Relaxed crystal structures

PrBi2AuO4 (P4/mmm), relaxed in r2SCAN+rVV10:
{"group": "P4/mmm", "cell": {"a": 3.925, "c": 9.039}, "sites": [["Pr", "1a", 0, 0, 0], ["Bi", "2h", 0.5, 0.5, 0.2856], ["Au", "1b", 0, 0, 0.5], ["O", "4i", 0, 0.5, 0.1648]]}

K4Bi2O5 (P-1), relaxed in r2SCAN+rVV10:
{"group": "P-1", "cell": {"a": 5.623, "b": 9.456, "c": 9.688, "alpha": 106.45, "beta": 104.83, "gamma": 106.22}, "sites": [["K", "2i", 0.1031, 0.0075, 0.1838], ["K", "2i", 0.1036, 0.7019, 0.5441], ["K", "2i", 0.1318, 0.3786, 0.8674], ["K", "2i", 0.378, 0.7871, 0.9495], ["Bi", "2i", 0.3534, 0.4579, 0.272], ["Bi", "2i", 0.3936, 0.1184, 0.6245], ["O", "2i", 0.148, 0.2487, 0.0809], ["O", "2i", 0.2448, 0.8832, 0.3922], ["O", "2i", 0.2741, 0.5409, 0.6972], ["O", "2i", 0.3678, 0.9942, 0.7648], ["O", "2i", 0.3789, 0.6274, 0.1656]]}
